Relaxed crystal structures

TiTa3 (Fm-3m), relaxed in r2SCAN:
{"group": "Fm-3m", "cell": {"a": 6.587}, "sites": [["Ti", "4a", 0, 0, 0], ["Ta", "4b", 0.5, 0.5, 0.5], ["Ta", "8c", 0.25, 0.25, 0.25]]}

Ta4Tc (I4/m), relaxed in r2SCAN:
{"group": "I4/m", "cell": {"a": 7.34, "c": 3.189}, "sites": [["Ta", "8h", 0.2093, 0.407, 0], ["Tc", "2a", 0, 0, 0]]}

Ta2Cu (I4/mcm), relaxed in r2SCAN:
{"group": "I4/mcm", "cell": {"a": 6.295, "c": 4.8}, "sites": [["Ta", "8h", 0.1557, 0.6557, 0], ["Cu", "4a", 0, 0, 0.25]]}

Ta2Cu (I4/mmm), relaxed in r2SCAN:
{"group": "I4/mmm", "cell": {"a": 3.281, "c": 8.931}, "sites": [["Cu", "2a", 0, 0, 0], ["Ta", "4e", 0, 0, 0.3408]]}

Ti2Cu (I4/mmm), relaxed in r2SCAN:
{"group": "I4/mmm", "cell": {"a": 2.922, "c": 10.681}, "sites": [["Cu", "2a", 0, 0, 0], ["Ti", "4e", 0, 0, 0.3387]]}

Hf2Cu (I4/mmm), relaxed in r2SCAN:
{"group": "I4/mmm", "cell": {"a": 3.159, "c": 11.143}, "sites": [["Cu", "2a", 0, 0, 0], ["Hf", "4e", 0, 0, 0.344]]}

TiTa3 (Amm2), relaxed in r2SCAN:
{"group": "Amm2", "cell": {"a": 18.371, "b": 3.321, "c": 4.675}, "sites": [["Ti", "4c", 0.1227, 0, 0], ["Ta", "2a", 0, 0, 0.4263], ["Ta", "2b", 0.5, 0, 0.423], ["Ta", "4c", 0.2464, 0, 0.4278], ["Ta", "4c", 0.3731, 0, 0.9266]]}
